Relaxed structures: Pm-3n V3Sn(111) on P6/mmm YGa2(0001)

1 cell of V3Sn(111) on 3 of YGa2(0001), with [1-10] along [1-100]; the film is strained by +3.5% and +3.5% in the plane and −4.2% along its normal. The learned potential PET-MAD placed the film on the substrate, for up to three pairs of terminations. DFT then relaxed up to 6 Å on each side of the interface, with the rest of the substrate held and the rest of the film rigid, and the same atoms of each slab alone.

The interface (18 Ga, 9 Sn, 27 V and 9 Y atoms), relaxed in r2SCAN+rVV10:
63
Lattice="0 7.2119 0 -6.2457 -3.606 0 0 0 38.4" pbc="T T F"
Y -4.172 -0.003 7.665
Y -0.008 -0.003 7.665
Y -2.09 3.603 7.665
Ga -2.085 1.2 9.561
Ga -4.166 2.401 9.567
Ga -0.002 2.401 9.567
Ga -4.167 4.806 9.561
Ga -0.003 4.806 9.561
Ga -2.084 6.006 9.567
Y -4.165 -0.003 11.619
Y -2.083 3.603 11.619
Y -0.001 7.209 11.619
Ga -2.086 1.193 13.562
Ga -4.158 4.808 13.562
Ga -0.008 4.812 13.559
Ga -4.166 2.402 13.712
Ga -0.002 2.402 13.674
Ga -2.083 6.008 13.692
Y -4.154 -0.018 15.648
Y -0.025 -0.001 15.646
Y -2.074 3.623 15.646
Ga -4.168 2.403 17.264
Ga -0.003 2.404 17.359
Ga -2.121 1.115 17.719
Ga -4.072 4.82 17.718
Ga -0.062 4.883 17.717
Ga -2.085 -1.201 18.6
V -6.211 -3.104 19.218
V -4.618 -0.216 19.216
V -1.669 3.325 19.218
Sn -4.167 2.406 20.047
V -3.697 -2.063 20.473
V -2.027 0.626 20.471
V -0.532 5.048 20.471
Sn -0.003 2.406 21.19
V -4.165 0.458 21.894
V -5.855 3.38 21.894
V -2.481 3.381 21.895
Sn -2.085 -1.2 22.572
V -4.622 -2.122 23.234
V -1.616 1.458 23.235
V -0.018 4.277 23.236
Sn -4.167 2.406 23.883
V -3.707 -0.262 24.603
V -0.462 -0.261 24.602
V -2.084 4.136 24.601
Sn -0.003 2.406 25.284
V -5.833 1.445 25.892
V -2.5 1.444 25.894
V -4.166 4.33 25.89
Sn -2.085 -1.201 26.644
V -4.636 -0.295 27.377
V -0.03 0.558 27.374
V -1.59 3.354 27.375
Sn -4.168 2.409 27.79
V -2.196 0.662 28.71
V -3.649 4.992 28.712
V -0.419 5.178 28.718
Sn -0.005 2.403 29.494
V -4.146 0.558 29.764
V -5.787 3.303 29.771
V -2.575 3.357 29.765
Sn -2.097 -1.195 30.807

The strained slab of Pm-3n V3Sn(111) alone (9 Sn and 27 V atoms), relaxed in r2SCAN+rVV10:
36
Lattice="0 7.2119 0 -6.2457 -3.606 0 0 0 25.6" pbc="T T F"
V -6.035 -2.704 7.058
V -5.025 -0.27 7.065
V -1.399 2.997 7.06
Sn -4.16 2.409 7.282
V -3.846 -2.017 8.211
V -1.91 0.744 8.219
V -0.499 4.887 8.211
Sn -6.244 -1.199 9.233
V -4.132 0.563 9.447
V -5.784 3.299 9.441
V -2.581 3.364 9.45
Sn -2.084 -1.196 10.201
V -4.531 -2.177 10.969
V -1.712 1.416 10.961
V -0.011 4.384 10.965
Sn -4.169 2.41 11.569
V -3.709 -0.258 12.274
V -0.463 -0.258 12.273
V -2.086 4.14 12.273
Sn -0.005 2.41 12.955
V -5.835 1.449 13.563
V -2.502 1.448 13.565
V -4.168 4.334 13.562
Sn -2.086 -1.197 14.316
V -4.638 -0.292 15.048
V -0.032 0.562 15.045
V -1.592 3.358 15.047
Sn -4.17 2.413 15.462
V -2.197 0.665 16.382
V -3.651 4.995 16.383
V -0.421 5.182 16.389
Sn -0.006 2.407 17.166
V -4.148 0.561 17.436
V -5.789 3.307 17.442
V -2.576 3.36 17.436
Sn -2.099 -1.191 18.479

The interface (18 Ga, 9 Sn, 27 V and 9 Y atoms), relaxed in r2SCAN+rVV10:
63
Lattice="0 7.2119 0 -6.2457 -3.606 0 0 0 35.84" pbc="T T F"
Ga -2.087 1.198 6.648
Ga -4.168 4.804 6.648
Ga -0.005 4.804 6.648
Ga -4.168 2.399 6.654
Ga -0.004 2.399 6.654
Ga -2.086 6.005 6.654
Y -4.164 -0.003 8.467
Y -2.082 3.603 8.467
Y 0 7.209 8.467
Ga -4.165 -2.405 10.503
Ga -2.083 1.201 10.503
Ga -4.165 2.402 10.518
Ga -0.001 2.402 10.518
Ga -0.001 4.807 10.503
Ga -2.083 6.008 10.518
Y -4.163 0.014 12.51
Y -0.013 -0.006 12.511
Y -2.07 3.599 12.51
Ga -4.161 -2.401 14.344
Ga -2.082 1.205 14.42
Ga 0 4.811 14.428
Ga -6.231 -1.197 14.703
Ga -4.172 2.417 14.708
Ga -2.086 6.001 14.708
Y -4.08 -0.007 16.571
Y -0.031 0.093 16.572
Y -2.132 3.536 16.57
Sn -0.003 4.82 18.224
V -5.625 -1.57 18.907
V -2.725 -1.544 18.898
V -4.145 3.149 18.899
Sn -2.084 1.21 19.05
V -4.561 0.166 20.068
V -6.184 3.198 20.07
V -1.753 3.878 20.066
Sn -4.164 -2.394 21.006
V -3.658 2.092 21.345
V -2.064 -0.587 21.35
V -0.535 2.128 21.352
Sn -0.005 4.818 22.058
V -5.854 -3.373 22.833
V -4.172 -0.445 22.837
V -2.476 3.851 22.84
Sn -2.087 1.214 23.477
V -4.627 2.153 24.159
V -0.004 2.944 24.159
V -1.627 5.758 24.16
Sn -4.169 -2.392 24.841
V -3.795 0.231 25.416
V -0.381 0.227 25.43
V -2.09 3.178 25.424
Sn -0.011 4.814 26.226
V -4.21 2.984 26.949
V -5.749 -1.452 26.966
V -2.569 5.707 26.979
Sn -2.098 1.21 27.191
V -1.605 3.697 28.248
V -0.167 6.758 28.229
V -4.51 0.408 28.264
Sn -4.187 -2.411 29.137
V -2.204 -0.424 29.303
V -3.523 2.038 29.306
V -0.669 1.973 29.308

The strained slab of Pm-3n V3Sn(111) alone (9 Sn and 27 V atoms), relaxed in r2SCAN+rVV10:
36
Lattice="0 7.2119 0 -6.2457 -3.606 0 0 0 25.6" pbc="T T F"
Sn -6.244 1.226 7.224
V -5.731 -1.518 8.119
V -2.625 -1.457 8.119
V -4.124 3.035 8.124
Sn -2.078 1.222 8.436
V -4.64 0.201 9.224
V -6.16 3.127 9.224
V -1.686 3.952 9.225
Sn -4.161 -2.382 10.126
V -3.7 2.133 10.546
V -2.057 -0.634 10.553
V -0.482 2.172 10.551
Sn -6.244 1.224 11.278
V -5.832 -3.353 12.004
V -4.169 -0.451 12.005
V -2.485 3.873 12.008
Sn -2.081 1.226 12.656
V -6.244 -0.65 13.337
V -4.622 2.164 13.338
V -1.621 5.77 13.339
Sn -4.163 -2.381 14.02
V -3.789 0.243 14.595
V -0.375 0.239 14.609
V -2.084 3.19 14.603
Sn -0.005 4.826 15.405
V -5.743 -1.44 16.145
V -4.204 2.996 16.128
V -2.563 5.718 16.158
Sn -2.092 1.221 16.37
V -4.504 0.42 17.442
V -1.599 3.709 17.427
V -0.161 6.77 17.407
Sn -4.181 -2.399 18.316
V -2.198 -0.413 18.482
V -3.517 2.049 18.485
V -0.663 1.985 18.487

The interface (18 Ga, 9 Sn, 27 V and 9 Y atoms), relaxed in r2SCAN+rVV10:
63
Lattice="0 7.2119 0 -6.2457 -3.606 0 0 0 38.4" pbc="T T F"
Ga -2.087 1.198 7.567
Ga -4.168 2.399 7.573
Ga -0.004 2.399 7.573
Ga -4.168 4.804 7.567
Ga -0.005 4.804 7.567
Ga -2.086 6.005 7.573
Y -4.164 -0.003 9.386
Y -2.082 3.603 9.386
Y 0 7.209 9.386
Ga -4.165 -2.405 11.422
Ga -2.083 1.201 11.422
Ga -4.165 2.402 11.437
Ga -0.001 2.402 11.437
Ga -0.001 4.807 11.422
Ga -2.083 6.008 11.437
Y -4.185 -0.011 13.414
Y -6.227 3.594 13.415
Y -2.08 3.632 13.415
Ga -2.08 1.205 15.217
Ga -4.164 -2.4 15.3
Ga 0 4.812 15.301
Ga -2.079 -1.164 15.668
Ga -4.135 2.389 15.662
Ga -0.03 2.394 15.669
Y -4.27 -0.068 17.447
Y -6.121 3.556 17.443
Y -2.098 3.741 17.446
V -1.992 -0.406 19.49
V -3.53 1.957 19.494
V -0.704 2.103 19.485
Sn -6.243 1.22 19.718
V -5.878 -3.175 20.576
V -3.981 -0.487 20.581
V -2.604 3.736 20.583
Sn -2.071 1.226 21.596
V -6.188 -0.621 21.878
V -4.662 2.193 21.878
V -1.616 5.714 21.879
Sn -4.155 -2.38 22.636
V -3.756 0.246 23.378
V -0.382 0.259 23.38
V -2.079 3.176 23.378
Sn -6.236 1.227 23.982
V -5.777 -1.441 24.686
V -2.531 -1.441 24.686
V -4.153 2.957 24.685
Sn -2.073 1.226 25.368
V -4.57 0.264 25.977
V -6.236 3.151 25.974
V -1.657 3.871 25.976
Sn -4.154 -2.381 26.728
V -2.099 -0.621 27.458
V -0.46 2.131 27.461
V -3.66 2.174 27.459
Sn -6.237 1.229 27.874
V -4.265 -0.518 28.794
V -5.718 3.812 28.796
V -2.489 3.999 28.802
Sn -2.074 1.223 29.578
V -6.216 -0.622 29.848
V -4.644 2.177 29.848
V -1.611 5.73 29.855
Sn -4.166 -2.374 30.891
